Relaxed crystal structures

Ca3Cu2Sn2P4 (P-3m1), relaxed in r2SCAN+rVV10:
{"group": "P-3m1", "cell": {"a": 3.982, "c": 17.304}, "sites": [["Ca", "1a", 0, 0, 0], ["Ca", "2c", 0, 0, 0.227], ["Cu", "2d", "1/3", "2/3", 0.1144], ["Sn", "2d", "1/3", "2/3", 0.5882], ["P", "2d", "1/3", "2/3", 0.3312], ["P", "2d", "1/3", "2/3", 0.8865]]}

Cu2Cd3P10 (R3m), relaxed in r2SCAN+rVV10:
{"group": "R3m", "cell": {"a": 7.41, "c": 18.044}, "sites": [["Cu", "3a", 0, 0, 0], ["Cu", "3a", 0, 0, 0.3859], ["Cd", "9b", 0.1263, 0.8737, 0.8572], ["P", "3a", 0, 0, 0.5142], ["P", "9b", 0.1669, 0.8331, 0.714], ["P", "9b", 0.1711, 0.8289, 0.3449], ["P", "9b", 0.1741, 0.8259, 0.2239]]}

Cu4GeP8 (I41/a), relaxed in r2SCAN+rVV10:
{"group": "I4_1/a", "origin": 2, "cell": {"a": 12.216, "c": 5.697}, "sites": [["Cu", "16f", 0.0103, 0.0455, 0.6913], ["Ge", "4a", 0, 0.25, 0.125], ["P", "16f", 0.0911, 0.1327, 0.3782], ["P", "16f", 0.1533, 0.4785, 0.1028]]}

Sm4Cu5P7 (I-42m), relaxed in r2SCAN+rVV10:
{"group": "I-42m", "cell": {"a": 5.303, "c": 19.712}, "sites": [["Sm", "8i", 0.2428, 0.2428, 0.3827], ["Cu", "2a", 0, 0, 0], ["Cu", "4d", 0, 0.5, 0.25], ["Cu", "4e", 0, 0, 0.2508], ["P", "2b", 0, 0, 0.5], ["P", "4c", 0, 0.5, 0], ["P", "8i", 0.2462, 0.2462, 0.176]]}
